Relaxed structures: P-3m1 HfS2(0001) on Fd-3m C(110)

4 cells of HfS2(0001) on 5 of C(110), with [11-20] along [001]; the film is strained by +0.1% and −2.0% in the plane and +0.8% along its normal. The learned potential PET-MAD placed the film on the substrate, for up to three pairs of terminations. DFT then relaxed up to 6 Å on each side of the interface, with the rest of the substrate held and the rest of the film rigid, and the same atoms of each slab alone.

The strained slab of P-3m1 HfS2(0001) alone (16 Hf and 32 S atoms), relaxed in r2SCAN+rVV10:
48
Lattice="0 3.5588 0 -12.5823 0 0 0 0 34.56" pbc="T T F"
S -12.234 1.445 6.957
S -5.945 1.445 6.957
S -9.088 3.225 6.959
S -2.798 3.224 6.956
Hf -8.027 1.444 8.413
Hf -1.737 1.443 8.409
Hf -11.173 3.221 8.409
Hf -4.882 3.222 8.408
S -10.115 1.446 9.859
S -3.824 1.446 9.858
S -6.968 3.225 9.861
S -0.678 3.225 9.858
S -12.196 1.438 12.857
S -5.905 1.438 12.857
S -9.051 3.217 12.857
S -2.76 3.217 12.857
Hf -7.99 1.438 14.309
Hf -1.699 1.438 14.309
Hf -11.136 3.218 14.309
Hf -4.844 3.218 14.309
S -10.082 1.439 15.762
S -3.791 1.439 15.762
S -6.936 3.218 15.762
S -0.645 3.218 15.762
S -12.196 1.438 18.787
S -5.905 1.438 18.787
S -9.051 3.217 18.787
S -2.76 3.217 18.787
Hf -7.99 1.438 20.239
Hf -1.699 1.438 20.239
Hf -11.136 3.218 20.239
Hf -4.844 3.218 20.239
S -10.082 1.439 21.692
S -3.791 1.439 21.692
S -6.936 3.218 21.692
S -0.645 3.218 21.692
S -12.172 1.435 24.701
S -5.881 1.435 24.701
S -9.027 3.215 24.701
S -2.736 3.215 24.701
Hf -7.966 1.43 26.152
Hf -1.675 1.43 26.152
Hf -11.111 3.209 26.152
Hf -4.82 3.209 26.152
S -10.052 1.437 27.604
S -3.76 1.437 27.604
S -6.906 3.216 27.604
S -0.615 3.216 27.604
